Lu2NiAl4Si2 (I4/mmm)

Lu2NiAl4Si2 was derived from Y2NiAl4Si2 (I4/mmm; itself a constructed crystal) by replacing Y by Lu.

Method
VASP relaxed the cell in PBEsol, with PBE PAW potentials (Al, Si, Ni, Lu), a 500 eV cutoff, Gaussian smearing of 0.1 eV. A copy was also relaxed with the machine-learned potential MACE-MPA-0 and rMS-RPBEl (VASP).

Computing times, on virtual CPUs of a shared Intel Xeon server
Method | k-points | One run
PBEsol (VASP) | 8×8×8 | 77 s on 8 CPUs
r2SCAN (VASP) | 8×8×8 | 2.2 min on 16 CPUs
rMS-RPBEl (VASP) | 8×8×8 | 3.1 min on 12 CPUs
HSE06 (VASP) | 8×8×8 | 72 min on 16 CPUs
MACE-MPA-0 | n/a | under 1 s on 1 CPU
One run is the wall time to compute the 9-atom cell from scratch, at fixed geometry with those k-points, plus any analysis of its bands, orbitals and charges, which differs between methods. HSE06 (VASP) takes its exact exchange from every second k-point along each axis.

The properties listed below are for a state with no moment on Ni. rMS-RPBEl is a regularised meta-GGA “made simple”, meant for molecules on metals. The density of states is a broadened average over interpolated bands, and can be 20% or more from the value at the Fermi level itself.

Structure
data_Lu2NiAl4Si2
_symmetry_space_group_name_H-M 'I4/mmm'
_symmetry_Int_Tables_number 139
_cell_length_a 4.022
_cell_length_b 4.022
_cell_length_c 18.855
_cell_angle_alpha 90
_cell_angle_beta 90
_cell_angle_gamma 90
loop_
_atom_site_label
_atom_site_fract_x
_atom_site_fract_y
_atom_site_fract_z
Al1 0 0.5 0.0698
Si1 0 0 0.3364
Ni1 0 0 0
Lu1 0 0 0.1884

Stability
At 0 K, MACE-MPA-0 finds no imaginary vibration in a supercell of 36 atoms.

Properties
Property | PBEsol | MACE-MPA-0 | rMS-RPBEl
Formation energy (eV/atom) | −0.603 | −0.582 | −0.552
Volume per atom (Å³) | 16.95 | 17.44 | 17.36
Bulk modulus (GPa) | n/a | 99 | n/a
Density of states at E_F (states/eV per atom) | 0.32 | n/a | 0.33

It has no band gap in PBEsol. It has none in HSE06 either.